Relaxed point defects in Ga6Te5Se (P-1)

Each is one defect in a periodic cell, named by the atoms that it adds and removes. Nearby atoms may have rearranged, and its site needn't be the most stable one. Unless it was free, the lattice is the bulk crystal's, which may come from another functional.

One Ga vacancy (Ga23Se4Te20, charge +1), relaxed in r2SCAN+rVV10:
47
Lattice="7.1456 -7.8684 -0.0139 6.2578 0.6182 10.0472 -4.5198 -7.2183 10.0536" pbc="T T T"
Ga 5.033 -5.34 0.765
Te 6.01 -7.611 1.718
Te 1.878 -2.468 1.785
Ga 2.975 -4.882 1.959
Ga 4.934 -7.364 4.181
Ga 5.79 -3.398 4.196
Te 3.682 -5.027 4.519
Te 8.758 -6.176 5.496
Te -0.146 -6.163 5.611
Te 0.695 -2.245 5.598
Ga 6.628 -7.744 5.858
Ga -1.435 -3.857 5.911
Ga 9.499 -6.404 8.034
Ga 0.421 -6.409 8.202
Ga 1.401 -2.346 8.158
Te 4.608 -11.433 8.328
Te 5.547 -7.473 8.317
Te 6.475 -3.609 8.34
Se 10.482 -8.67 8.372
Se 1.513 -8.628 8.384
Te 2.514 -4.75 8.557
Ga 6.45 -9.776 9.283
Ga 7.477 -5.889 9.272
Ga -1.629 -5.858 9.375
Ga 1.398 -8.588 10.841
Ga 10.374 -8.646 10.831
Ga 2.765 -4.76 11.184
Se 5.322 -13.708 11.724
Se 7.344 -5.861 11.728
Te 4.556 -2.93 11.732
Te 2.33 -10.888 11.783
Te 3.556 -7.246 11.764
Te 6.192 -9.7 11.852
Ga -0.641 -7.9 12.041
Ga 8.296 -8.132 12.054
Te 8.327 -12.224 13.321
Ga 10.409 -10.675 14.116
Ga 2.337 -6.726 14.15
Te 9.092 -8.372 14.572
Te 0.157 -8.189 14.581
Te 5.072 -9.408 15.571
Ga 2.989 -11.052 15.914
Ga 3.935 -7.024 15.962
Ga 5.874 -9.594 18.114
Te 7.09 -11.985 18.232
Te 2.762 -6.865 18.343
Ga 3.799 -9.124 19.271

One Ga vacancy (Ga23Se4Te20, charge +3), relaxed in r2SCAN+rVV10:
47
Lattice="7.1456 -7.8684 -0.0139 6.2578 0.6182 10.0472 -4.5198 -7.2183 10.0536" pbc="T T T"
Ga 4.975 -5.318 0.784
Te 6.001 -7.578 1.763
Te 1.702 -2.459 1.847
Ga 2.901 -4.863 1.977
Ga 4.925 -7.32 4.233
Ga 5.799 -3.466 4.228
Te 3.631 -5.014 4.53
Te 8.731 -6.155 5.547
Te -0.138 -6.17 5.568
Te 0.733 -2.181 5.593
Ga 6.604 -7.714 5.929
Ga 7.474 -3.835 5.94
Ga -1.298 -3.856 6.039
Ga 0.611 -6.441 8.123
Ga 9.498 -6.375 8.083
Ga 1.551 -2.331 8.12
Te 2.718 -4.765 8.263
Te 4.69 -11.445 8.393
Se 1.587 -8.691 8.365
Se 10.579 -8.619 8.365
Te 5.547 -7.51 8.402
Te 6.455 -3.568 8.407
Ga 6.595 -9.793 9.211
Ga -1.422 -5.852 9.294
Ga 7.465 -5.864 9.311
Ga 1.371 -8.706 10.797
Ga 10.371 -8.553 10.793
Ga 2.635 -4.788 10.835
Te 2.351 -10.937 11.812
Te 3.362 -7.139 11.777
Se -1.617 -5.845 11.785
Se 7.236 -5.833 11.772
Te 4.252 -2.963 11.809
Te 6.252 -9.743 11.854
Ga -0.626 -8.161 12.06
Ga 8.368 -8 12.051
Te 7.611 -12.192 12.395
Ga 10.592 -10.377 14.308
Ga 2.401 -7.06 14.282
Te 9 -8.337 14.618
Te 0.099 -8.234 14.613
Te 5.052 -9.422 15.624
Ga 3.989 -7.018 16.106
Ga 5.878 -9.618 18.17
Te 7.109 -11.98 18.263
Te 2.851 -6.801 18.482
Ga 3.816 -9.135 19.339

One Ga vacancy (Ga23Se4Te20, charge -1), relaxed in r2SCAN+rVV10:
47
Lattice="7.1456 -7.8684 -0.0139 6.2578 0.6182 10.0472 -4.5198 -7.2183 10.0536" pbc="T T T"
Ga 5.254 -5.404 0.807
Te 6.111 -7.647 1.772
Te 1.758 -2.624 1.781
Ga 3.156 -4.933 1.898
Ga 5.038 -7.347 4.139
Ga 5.874 -3.394 4.189
Te 3.778 -5.026 4.484
Te 2.827 -8.849 4.732
Te 8.797 -6.181 5.428
Te -0.228 -6.176 5.531
Te 0.677 -2.231 5.504
Ga -1.436 -3.821 5.824
Ga 6.659 -7.732 5.86
Ga 9.699 -6.554 7.937
Ga 1.592 -2.292 8.026
Ga 0.526 -6.366 8.089
Se 3.503 -0.86 8.209
Te 4.706 -11.414 8.316
Te 5.639 -7.489 8.333
Te 2.647 -4.756 8.272
Se 1.577 -8.597 8.401
Te 6.586 -3.696 8.369
Ga 6.647 -9.79 9.197
Ga 7.706 -6.002 9.168
Ga -1.536 -5.872 9.28
Ga 2.112 -4.525 10.847
Ga 1.38 -8.481 10.852
Se 7.724 -6.158 11.632
Se 5.286 -13.73 11.716
Te 3.402 -2.293 11.651
Te 2.436 -10.749 11.772
Te 6.159 -9.672 11.82
Te 3.27 -6.762 11.798
Ga 7.164 -12.155 12.005
Ga -0.721 -8.083 12.029
Ga 8.499 -8.462 12.222
Ga 10.165 -10.638 14.26
Ga 2.182 -6.674 14.253
Te 8.017 -12.241 14.547
Te 0.074 -8.281 14.559
Te 5.165 -9.431 15.606
Ga 3.063 -11.069 15.916
Ga 3.883 -7.111 15.92
Ga 5.97 -9.628 18.15
Te 7.212 -11.991 18.273
Te 2.829 -6.904 18.389
Ga 3.878 -9.183 19.283

One Ga vacancy (Ga23Se4Te20, charge -3), loosely relaxed in r2SCAN+rVV10:
47
Lattice="7.1456 -7.8684 -0.0139 6.2578 0.6182 10.0472 -4.5198 -7.2183 10.0536" pbc="T T T"
Ga 5.098 -5.324 0.776
Te 6.025 -7.629 1.695
Te 1.705 -2.535 1.77
Ga 3.002 -4.855 1.9
Ga 5.901 -3.424 4.129
Ga 4.992 -7.376 4.165
Te 3.774 -5.017 4.443
Te -0.184 -6.168 5.522
Te 8.826 -6.208 5.502
Te 0.75 -2.231 5.578
Ga 6.679 -7.764 5.857
Ga -1.41 -3.809 5.861
Ga 9.577 -6.43 8.058
Ga 0.671 -6.327 8.082
Ga 1.551 -2.509 8.144
Te 2.79 -4.803 8.206
Te 5.657 -7.532 8.315
Te 6.529 -3.602 8.276
Te 4.777 -11.464 8.373
Se 1.592 -8.656 8.357
Se 3.413 -0.804 8.394
Ga 7.531 -5.882 9.248
Ga 6.666 -9.835 9.366
Ga -1.356 -5.888 9.352
Ga 1.381 -8.595 10.833
Ga 10.333 -8.655 10.857
Ga 1.221 -4.405 11.348
Te 2.458 -10.891 11.732
Te 3.087 -6.807 11.663
Se -1.603 -5.891 11.729
Se 7.355 -5.795 11.695
Te 4.078 -3.073 11.731
Te 6.167 -9.595 11.884
Ga -0.699 -8.097 11.978
Ga 8.274 -8.103 12.014
Ga 2.213 -6.662 14.14
Ga 10.288 -10.702 14.184
Te 8.144 -12.217 14.396
Te 0.13 -8.321 14.538
Te 9.118 -8.297 14.564
Te 5.185 -9.439 15.583
Ga 3.902 -7.086 15.832
Ga 3.085 -11.066 15.867
Ga 5.956 -9.605 18.123
Te 7.179 -11.999 18.255
Te 2.934 -6.856 18.346
Ga 3.864 -9.15 19.268

One Ga vacancy (Ga23Se4Te20, charge +2, atomic moments summing to 0.6 μB), relaxed in r2SCAN+rVV10:
47
Lattice="7.1456 -7.8684 -0.0139 6.2578 0.6182 10.0472 -4.5198 -7.2183 10.0536" pbc="T T T"
Ga 4.973 -5.323 0.755
Te 5.951 -7.604 1.729
Te 1.736 -2.429 1.821
Ga 2.914 -4.84 1.952
Ga 4.911 -7.328 4.197
Ga 5.82 -3.484 4.206
Te 3.634 -5.01 4.506
Te 8.75 -6.167 5.535
Te -0.168 -6.155 5.587
Te 0.699 -2.192 5.63
Ga 6.6 -7.705 5.893
Ga 7.496 -3.837 5.91
Ga -1.341 -3.848 6.072
Ga 0.598 -6.458 8.13
Ga 9.488 -6.394 8.076
Ga 1.454 -2.314 8.19
Se 1.598 -8.699 8.344
Te 5.535 -7.464 8.347
Te 2.657 -4.736 8.324
Te 4.685 -11.443 8.446
Se 10.533 -8.642 8.379
Te 6.466 -3.555 8.377
Ga 6.518 -9.727 9.321
Ga 7.461 -5.851 9.297
Ga -1.397 -5.843 9.347
Ga 1.451 -8.73 10.792
Ga 10.295 -8.593 10.817
Ga 2.736 -4.93 10.906
Te 3.544 -7.284 11.735
Te 2.375 -10.999 11.796
Se 7.267 -5.799 11.754
Te 4.293 -2.981 11.819
Te 6.136 -9.625 11.896
Se -1.439 -5.87 11.872
Ga 8.251 -8.048 12.039
Ga -0.558 -8.198 12.061
Te 0.777 -4.628 12.7
Ga 2.261 -6.743 14.091
Ga 10.578 -10.396 14.296
Te 0.165 -8.284 14.599
Te 9 -8.333 14.597
Te 4.985 -9.33 15.598
Ga 3.848 -6.93 16.001
Ga 5.866 -9.582 18.118
Te 7.078 -11.965 18.229
Te 2.836 -6.762 18.485
Ga 3.812 -9.1 19.302

One Ga vacancy (Ga23Se4Te20, charge -2, atomic moments summing to 0.6 μB), loosely relaxed in r2SCAN+rVV10:
47
Lattice="7.1456 -7.8684 -0.0139 6.2578 0.6182 10.0472 -4.5198 -7.2183 10.0536" pbc="T T T"
Ga 5.077 -5.319 0.802
Te 6.058 -7.611 1.717
Te 1.71 -2.507 1.758
Ga 2.975 -4.858 1.934
Ga 5.88 -3.418 4.14
Ga 4.978 -7.37 4.172
Te 3.756 -5.02 4.485
Te -0.193 -6.167 5.457
Te 8.803 -6.196 5.498
Te 0.766 -2.22 5.527
Ga -1.381 -3.795 5.838
Ga 6.666 -7.763 5.855
Ga 0.604 -6.377 8.005
Ga 9.558 -6.431 8.051
Ga 1.518 -2.416 8.082
Te 4.757 -11.458 8.318
Se 1.608 -8.662 8.336
Te 5.584 -7.48 8.307
Te 6.517 -3.598 8.279
Te 2.594 -4.751 8.439
Se 3.432 -0.793 8.368
Ga 6.613 -9.765 9.225
Ga 7.513 -5.878 9.244
Ga -1.405 -5.905 9.254
Ga 1.384 -8.622 10.808
Ga 10.373 -8.604 10.826
Ga 1.297 -4.466 11.6
Te 2.453 -10.891 11.743
Te 3.075 -6.826 11.721
Se -1.338 -5.791 11.661
Se 7.311 -5.8 11.697
Te 3.979 -3.074 11.73
Te 6.437 -9.867 11.8
Ga -0.671 -8.098 11.968
Ga 8.32 -8.068 11.985
Ga 10.305 -10.649 14.213
Ga 2.232 -6.748 14.215
Te 8.212 -12.263 14.463
Te 0.095 -8.32 14.539
Te 9.089 -8.278 14.548
Te 5.204 -9.463 15.571
Ga 3.073 -11.052 15.872
Ga 3.936 -7.125 15.872
Ga 5.958 -9.601 18.118
Te 7.15 -11.998 18.282
Te 2.883 -6.864 18.35
Ga 3.861 -9.152 19.257

One Te vacancy (Ga24Se4Te19, charge +2), relaxed in r2SCAN+rVV10:
47
Lattice="7.1456 -7.8684 -0.0139 6.2578 0.6182 10.0472 -4.5198 -7.2183 10.0536" pbc="T T T"
Ga 5.063 -5.361 0.788
Te 6.093 -7.627 1.705
Te 1.727 -2.504 1.797
Ga 2.979 -4.888 1.953
Ga 5.017 -7.386 4.168
Ga 5.858 -3.435 4.181
Te 3.759 -5.053 4.482
Te -0.159 -6.151 5.488
Te 8.816 -6.188 5.49
Te 0.769 -2.255 5.574
Ga 6.697 -7.764 5.855
Ga -1.393 -3.804 5.865
Ga 0.593 -6.389 8.037
Ga 9.584 -6.409 8.032
Ga 1.575 -2.38 8.094
Te 2.784 -4.851 8.231
Te 4.72 -11.423 8.321
Se 1.624 -8.642 8.322
Te 5.648 -7.515 8.317
Te 6.536 -3.606 8.314
Se 3.469 -0.794 8.35
Ga 6.615 -9.794 9.24
Ga -1.442 -5.836 9.247
Ga 7.553 -5.888 9.25
Ga 0.967 -8.868 10.622
Ga 2.072 -4.237 10.634
Ga 10.396 -8.565 10.787
Se 5.374 -13.642 11.699
Te 2.37 -10.77 11.737
Se 7.325 -5.831 11.7
Te 4.135 -3.087 11.737
Te 6.193 -9.64 11.841
Ga 7.246 -12.09 12.047
Ga 8.365 -8.06 12.02
Ga -0.776 -7.981 12.086
Ga 10.303 -10.637 14.216
Te 8.094 -12.168 14.554
Te -0.001 -8.333 14.606
Te 9.107 -8.286 14.562
Ga 2.011 -6.677 14.759
Te 5.197 -9.48 15.577
Ga 3.056 -11.07 15.904
Ga 4.072 -7.143 15.941
Ga 5.965 -9.68 18.105
Te 7.214 -12.019 18.285
Te 2.923 -6.874 18.368
Ga 3.882 -9.182 19.285

One Te vacancy (Ga24Se4Te19, charge -2), loosely relaxed in r2SCAN+rVV10:
47
Lattice="7.1456 -7.8684 -0.0139 6.2578 0.6182 10.0472 -4.5198 -7.2183 10.0536" pbc="T T T"
Ga 5.057 -5.356 0.83
Te 6.202 -7.572 1.708
Te 1.735 -2.468 1.779
Ga 2.956 -4.879 1.964
Ga 4.5 -7.551 3.995
Ga 5.817 -3.44 4.175
Te 3.678 -4.969 4.507
Te 8.634 -6.232 5.482
Te -0.306 -6.07 5.489
Te 0.629 -2.175 5.545
Ga 6.343 -7.754 5.74
Ga -1.656 -3.642 5.735
Ga 9.502 -6.453 8.007
Ga 0.506 -6.322 8.014
Ga 1.45 -2.339 8.065
Te 2.651 -4.739 8.23
Se 1.53 -8.595 8.32
Se 3.427 -0.813 8.314
Te 4.683 -11.367 8.403
Te 5.549 -7.471 8.386
Te 6.543 -3.649 8.364
Ga 6.597 -9.719 9.328
Ga -1.499 -5.81 9.265
Ga 7.55 -5.968 9.357
Ga 10.603 -8.707 10.806
Ga 1.373 -8.586 10.798
Ga 2.396 -4.664 10.871
Se -1.619 -5.786 11.72
Te 4.425 -3.196 11.725
Te 2.39 -10.856 11.76
Te 3.3 -7.009 11.762
Se 7.526 -6.019 11.797
Ga 7.456 -12.061 12.011
Te 6.435 -9.627 11.952
Ga -0.666 -8.062 12.002
Ga 8.998 -8.277 12.601
Ga 9.995 -10.314 13.978
Ga 2.218 -6.731 14.213
Te 0.089 -8.295 14.54
Te 8.133 -12.3 14.55
Te 5.143 -9.454 15.589
Ga 3.01 -11.064 15.914
Ga 3.909 -7.104 15.887
Ga 5.899 -9.597 18.13
Te 7.088 -11.984 18.288
Te 2.847 -6.83 18.352
Ga 3.825 -9.123 19.281

One Te vacancy (Ga24Se4Te19, charge -4), relaxed in r2SCAN+rVV10:
47
Lattice="7.1456 -7.8684 -0.0139 6.2578 0.6182 10.0472 -4.5198 -7.2183 10.0536" pbc="T T T"
Ga 5.096 -5.318 0.853
Te 5.971 -7.582 1.775
Te 1.67 -2.501 1.79
Ga 2.961 -4.878 1.883
Ga 4.876 -7.349 4.166
Ga 5.791 -3.364 4.163
Te 3.677 -4.97 4.455
Te -0.265 -6.129 5.516
Te 8.728 -6.128 5.456
Te 0.595 -2.189 5.552
Ga -1.651 -3.753 5.742
Ga 6.569 -7.681 5.844
Ga 9.545 -6.518 8
Ga 0.508 -6.32 8.054
Ga 1.51 -2.298 8.083
Te 2.608 -4.753 8.225
Se 3.399 -0.8 8.281
Te 4.652 -11.386 8.37
Se 1.513 -8.597 8.388
Te 5.593 -7.482 8.36
Te 6.473 -3.624 8.353
Ga 6.593 -9.782 9.31
Ga 7.575 -5.92 9.269
Ga -1.521 -5.814 9.284
Ga 1.365 -8.464 10.855
Ga 2.552 -4.179 10.933
Ga 4.074 -2.168 11.395
Se 5.362 -13.687 11.703
Se 7.578 -6.055 11.678
Te 2.386 -10.753 11.771
Te 3.214 -6.74 11.752
Ga 7.403 -12.086 11.88
Te 6.221 -9.636 11.89
Ga 8.92 -8.61 11.908
Ga -0.737 -8.031 11.996
Ga 10.312 -10.596 13.788
Ga 2.144 -6.597 14.205
Te 8.048 -12.184 14.527
Te 0.045 -8.23 14.541
Te 9.064 -8.282 14.708
Te 5.086 -9.404 15.614
Ga 2.969 -11.027 15.911
Ga 3.849 -7.046 15.866
Ga 5.888 -9.597 18.161
Te 7.095 -11.97 18.311
Te 2.818 -6.839 18.366
Ga 3.788 -9.133 19.289

One Te vacancy (Ga24Se4Te19, charge +1, atomic moments summing to 0.4 μB), relaxed in r2SCAN+rVV10:
47
Lattice="7.1456 -7.8684 -0.0139 6.2578 0.6182 10.0472 -4.5198 -7.2183 10.0536" pbc="T T T"
Ga 5.078 -5.306 0.796
Te 6.071 -7.617 1.689
Te 1.717 -2.503 1.775
Ga 2.989 -4.863 1.962
Ga 5.02 -7.39 4.166
Ga 5.849 -3.405 4.206
Te 3.769 -5.056 4.496
Te -0.182 -6.171 5.501
Te 8.831 -6.181 5.492
Te 0.771 -2.261 5.57
Ga 6.715 -7.762 5.847
Ga -1.395 -3.817 5.864
Ga 9.602 -6.406 8.036
Ga 0.543 -6.391 8.052
Ga 1.559 -2.396 8.107
Te 4.707 -11.415 8.326
Te 5.662 -7.513 8.311
Te 2.737 -4.855 8.278
Te 6.533 -3.613 8.319
Se 1.593 -8.62 8.401
Se 3.462 -0.809 8.363
Ga 6.613 -9.801 9.239
Ga -1.502 -5.858 9.249
Ga 7.569 -5.884 9.25
Ga 1.111 -8.687 10.781
Ga 10.389 -8.605 10.799
Ga 2.1 -4.43 10.761
Se 5.364 -13.651 11.71
Se 7.348 -5.829 11.702
Te 2.397 -10.757 11.776
Te 6.202 -9.641 11.838
Te 4.133 -3.12 11.763
Ga 8.367 -8.068 12.031
Ga 7.241 -12.103 12.114
Ga -0.78 -7.993 12.16
Ga 2.17 -6.739 14.134
Ga 10.275 -10.665 14.235
Te 8.126 -12.244 14.583
Te 0.043 -8.294 14.647
Te 9.108 -8.292 14.573
Te 5.201 -9.462 15.583
Ga 3.95 -7.128 15.807
Ga 3.069 -11.056 15.905
Ga 5.941 -9.634 18.129
Te 7.205 -11.982 18.292
Te 2.859 -6.858 18.298
Ga 3.848 -9.132 19.257

One Te vacancy (Ga24Se4Te19, charge -1, atomic moments summing to 0.6 μB), relaxed in r2SCAN+rVV10:
47
Lattice="7.1456 -7.8684 -0.0139 6.2578 0.6182 10.0472 -4.5198 -7.2183 10.0536" pbc="T T T"
Ga 5.06 -5.35 0.804
Te 6.172 -7.587 1.706
Te 1.748 -2.494 1.795
Ga 2.967 -4.893 1.955
Ga 4.613 -7.629 3.997
Ga 5.786 -3.442 4.176
Te 3.686 -5.084 4.489
Te 8.598 -6.22 5.481
Te -0.327 -6.069 5.498
Te 0.675 -2.198 5.551
Ga 6.388 -7.803 5.785
Ga -1.58 -3.647 5.816
Ga 9.503 -6.443 7.995
Ga 0.5 -6.333 8.025
Ga 1.49 -2.356 8.069
Te 2.659 -4.761 8.227
Se 1.527 -8.599 8.316
Se 3.452 -0.805 8.267
Te 4.69 -11.353 8.408
Te 5.558 -7.488 8.377
Te 6.517 -3.651 8.387
Ga 6.631 -9.722 9.323
Ga 7.548 -5.963 9.348
Ga -1.504 -5.809 9.28
Ga 10.576 -8.668 10.727
Ga 1.354 -8.576 10.791
Ga 2.361 -4.683 10.857
Se 5.49 -13.639 11.724
Te 4.342 -3.146 11.739
Te 2.375 -10.844 11.764
Te 3.288 -7.006 11.767
Se 7.491 -5.998 11.798
Ga 7.433 -12.07 12.011
Te 6.456 -9.616 11.955
Ga -0.681 -8.046 12.009
Ga 8.919 -8.218 12.456
Ga 10.15 -10.306 14.035
Ga 2.21 -6.713 14.22
Te 8.204 -12.205 14.534
Te 0.06 -8.278 14.55
Te 5.11 -9.452 15.593
Ga 2.971 -11.049 15.93
Ga 3.881 -7.104 15.909
Ga 5.891 -9.597 18.126
Te 7.092 -11.983 18.266
Te 2.843 -6.833 18.38
Ga 3.82 -9.136 19.291

One Te vacancy (Ga24Se4Te19, charge -3, atomic moments summing to 0.6 μB), loosely relaxed in r2SCAN+rVV10:
47
Lattice="7.1456 -7.8684 -0.0139 6.2578 0.6182 10.0472 -4.5198 -7.2183 10.0536" pbc="T T T"
Ga 5.036 -5.382 0.846
Te 6.164 -7.605 1.686
Te 1.749 -2.471 1.775
Ga 2.933 -4.911 1.971
Ga 4.513 -7.691 4.034
Ga 5.813 -3.474 4.176
Te 3.69 -5.014 4.501
Te -0.194 -6.154 5.483
Te 8.741 -6.206 5.481
Te 0.652 -2.172 5.541
Ga 6.405 -7.703 5.712
Ga -1.601 -3.721 5.687
Ga 9.492 -6.43 8.023
Ga 0.543 -6.35 8.014
Ga 1.435 -2.324 8.06
Te 2.652 -4.73 8.237
Te 4.682 -11.394 8.346
Se 10.529 -8.657 8.341
Se 1.559 -8.624 8.342
Te 6.529 -3.609 8.3
Te 5.553 -7.467 8.368
Ga 6.561 -9.732 9.307
Ga 7.513 -5.917 9.33
Ga -1.467 -5.802 9.252
Ga 1.388 -8.601 10.812
Ga 10.425 -8.671 10.891
Ga 2.397 -4.636 10.88
Se 7.431 -5.951 11.744
Se -1.587 -5.803 11.712
Te 4.411 -3.156 11.694
Te 2.376 -10.883 11.758
Te 3.293 -6.994 11.771
Te 6.308 -9.671 11.904
Ga 7.457 -12.034 12.027
Ga -0.648 -8.076 12.014
Ga 8.797 -8.234 12.745
Ga 10.081 -10.206 14.001
Ga 2.223 -6.695 14.229
Te 8.168 -12.255 14.555
Te 0.119 -8.302 14.555
Te 5.163 -9.445 15.589
Ga 3.044 -11.073 15.879
Ga 3.944 -7.091 15.875
Ga 5.913 -9.607 18.136
Te 7.097 -11.984 18.31
Te 2.884 -6.829 18.346
Ga 3.83 -9.133 19.273

One Se vacancy (Ga24Se3Te20, charge +2), relaxed in r2SCAN+rVV10:
47
Lattice="7.1456 -7.8684 -0.0139 6.2578 0.6182 10.0472 -4.5198 -7.2183 10.0536" pbc="T T T"
Ga 4.979 -5.357 0.797
Te 5.985 -7.621 1.731
Te 1.746 -2.479 1.807
Ga 2.9 -4.922 1.966
Ga 4.916 -7.368 4.189
Ga 5.81 -3.459 4.242
Te 3.668 -5.032 4.504
Te 8.747 -6.181 5.503
Te -0.228 -6.145 5.492
Te 0.722 -2.2 5.552
Ga 6.613 -7.734 5.861
Ga -1.414 -3.748 5.861
Ga 0.754 -6.418 7.956
Ga 9.492 -6.397 8.056
Ga 1.49 -2.366 8.088
Te 2.772 -4.744 8.211
Te 4.613 -11.376 8.309
Se 1.637 -8.668 8.333
Te 5.559 -7.485 8.328
Se 10.521 -8.643 8.362
Te 6.498 -3.556 8.357
Ga -1.466 -5.849 8.735
Ga 6.553 -9.771 9.219
Ga 7.463 -5.861 9.281
Ga 1.53 -8.587 10.761
Ga 10.304 -8.571 10.807
Ga 2.492 -4.762 10.794
Se 7.206 -5.808 11.737
Te 2.328 -10.92 11.784
Te 6.167 -9.717 11.838
Te 3.359 -7.006 11.819
Te 4.198 -2.976 11.785
Ga 8.278 -8.015 12.035
Ga 7.781 -11.742 12.051
Ga -0.462 -8.558 12.119
Ga 10.248 -10.606 14.247
Ga 2.208 -6.723 14.263
Te 8.134 -12.246 14.584
Te 9.011 -8.281 14.58
Te 0.075 -8.287 14.651
Te 5.149 -9.456 15.594
Ga 3.029 -11.058 15.95
Ga 3.908 -7.141 15.918
Ga 5.936 -9.629 18.123
Te 7.115 -12.007 18.302
Te 2.803 -6.881 18.377
Ga 3.876 -9.142 19.295

One Se vacancy (Ga24Se3Te20, charge -2), loosely relaxed in r2SCAN+rVV10:
47
Lattice="7.1456 -7.8684 -0.0139 6.2578 0.6182 10.0472 -4.5198 -7.2183 10.0536" pbc="T T T"
Ga 5.1 -5.302 0.742
Te 6.031 -7.612 1.678
Te 1.73 -2.546 1.765
Ga 3.006 -4.85 1.877
Ga 4.963 -7.353 4.13
Ga 5.832 -3.364 4.104
Te 3.734 -5.013 4.429
Te 8.76 -6.167 5.461
Te 0.629 -2.248 5.57
Te -0.218 -6.178 5.69
Ga 6.631 -7.738 5.825
Ga -1.5 -3.874 6.032
Ga 9.557 -6.418 8.015
Ga 1.469 -2.401 8.108
Te 2.709 -4.741 8.227
Se 1.632 -8.68 8.301
Te 5.556 -7.474 8.273
Ga 0.499 -6.394 8.306
Te 6.515 -3.603 8.299
Se 3.406 -0.813 8.342
Te 4.783 -11.603 8.551
Ga 6.528 -9.764 9.235
Ga 7.51 -5.893 9.209
Ga -1.12 -5.914 10.153
Ga 1.387 -8.651 10.8
Ga 10.422 -8.689 10.806
Ga 2.344 -4.564 10.882
Ga 7.193 -12.122 11.689
Ga -0.81 -7.931 11.678
Te 3.302 -6.942 11.736
Se 7.411 -5.872 11.668
Te 2.486 -10.942 11.764
Te 6.195 -9.599 11.837
Te 4.336 -3.044 11.852
Ga 8.373 -8.142 11.987
Ga 2.212 -6.697 14.183
Te 8.042 -12.254 14.303
Ga 10.258 -10.729 14.268
Te 0.033 -8.234 14.306
Te 9.105 -8.312 14.539
Te 5.105 -9.387 15.589
Ga 3.007 -11.013 15.867
Ga 3.826 -7.043 15.997
Ga 5.955 -9.578 18.119
Te 7.153 -11.997 18.219
Te 2.926 -6.816 18.495
Ga 3.852 -9.135 19.261

One Se vacancy (Ga24Se3Te20, charge -4), relaxed in r2SCAN+rVV10:
47
Lattice="7.1456 -7.8684 -0.0139 6.2578 0.6182 10.0472 -4.5198 -7.2183 10.0536" pbc="T T T"
Ga 5.076 -5.291 0.796
Te 6.046 -7.616 1.69
Te 1.739 -2.52 1.793
Ga 2.974 -4.826 1.909
Ga 5.003 -7.386 4.153
Te 3.795 -5.034 4.452
Te 8.861 -6.215 5.491
Te 0.831 -2.211 5.548
Te -0.135 -6.185 5.587
Ga 6.708 -7.764 5.835
Ga -1.315 -3.819 5.813
Ga 9.621 -6.423 8.049
Ga 1.526 -2.445 8.119
Te 4.713 -11.418 8.194
Te 5.664 -7.507 8.293
Ga 0.292 -6.309 8.32
Te 2.653 -4.803 8.26
Te 6.589 -3.628 8.283
Se 1.532 -8.579 8.397
Se 3.443 -0.817 8.364
Ga 6.569 -9.858 9.236
Ga 7.575 -5.901 9.24
Ga -1.709 -5.774 9.917
Ga 10.404 -8.679 10.809
Ga 1.065 -8.445 10.943
Ga 2.06 -4.606 10.941
Te 2.394 -10.83 11.717
Te 3.287 -6.952 11.666
Se 7.405 -5.891 11.692
Te 4.258 -3.096 11.672
Te 6.22 -9.718 11.828
Ga 6.88 -12.57 11.958
Ga 8.338 -8.186 11.981
Ga -1.027 -7.375 12.056
Ga 10.422 -10.728 14.13
Ga 2.324 -6.762 14.119
Ga 1.404 -10.623 14.18
Te 8.295 -12.273 14.434
Te 9.16 -8.363 14.521
Te 0.199 -8.314 14.522
Te 5.235 -9.47 15.594
Ga 3.965 -7.11 15.842
Ga 3.111 -11.067 15.859
Ga 5.966 -9.538 18.17
Te 7.181 -11.972 18.278
Te 2.876 -6.872 18.268
Ga 3.865 -9.083 19.303

One Se vacancy (Ga24Se3Te20, charge +1, atomic moments summing to 0.5 μB), relaxed in r2SCAN+rVV10:
47
Lattice="7.1456 -7.8684 -0.0139 6.2578 0.6182 10.0472 -4.5198 -7.2183 10.0536" pbc="T T T"
Ga 4.983 -5.35 0.745
Te 5.966 -7.62 1.7
Te 1.767 -2.511 1.831
Ga 2.91 -4.956 1.947
Ga 4.899 -7.402 4.161
Ga 5.802 -3.467 4.223
Te 3.669 -5.056 4.486
Te 8.735 -6.157 5.479
Te -0.182 -6.149 5.501
Te 0.645 -2.218 5.526
Ga 6.605 -7.725 5.833
Ga -1.477 -3.831 5.87
Ga 0.707 -6.355 7.984
Ga 9.497 -6.377 8.029
Ga 1.483 -2.338 8.062
Te 2.798 -4.7 8.196
Se 1.632 -8.638 8.331
Se 10.531 -8.621 8.329
Te 5.546 -7.43 8.288
Te 4.717 -11.446 8.363
Te 6.509 -3.494 8.36
Ga 6.537 -9.713 9.178
Ga 7.465 -5.831 9.252
Ga -1.108 -5.638 9.507
Ga 1.538 -8.557 10.753
Ga 10.305 -8.602 10.781
Ga 2.491 -4.719 10.802
Ga 7.338 -12.189 11.642
Se 7.231 -5.868 11.709
Te 2.314 -10.91 11.763
Te 6.15 -9.78 11.776
Te 4.209 -2.989 11.788
Te 3.36 -6.997 11.85
Ga 8.258 -8.127 12.007
Ga -0.466 -8.513 12.11
Ga 10.168 -10.712 14.216
Te 7.983 -12.295 14.293
Ga 2.21 -6.692 14.332
Te 9.003 -8.333 14.552
Te 0.088 -8.299 14.653
Te 5.105 -9.382 15.616
Ga 3.022 -11.019 15.944
Ga 3.915 -7.022 16.061
Ga 5.958 -9.629 18.128
Te 7.145 -12.018 18.243
Te 3.122 -6.709 18.631
Ga 3.92 -9.118 19.325
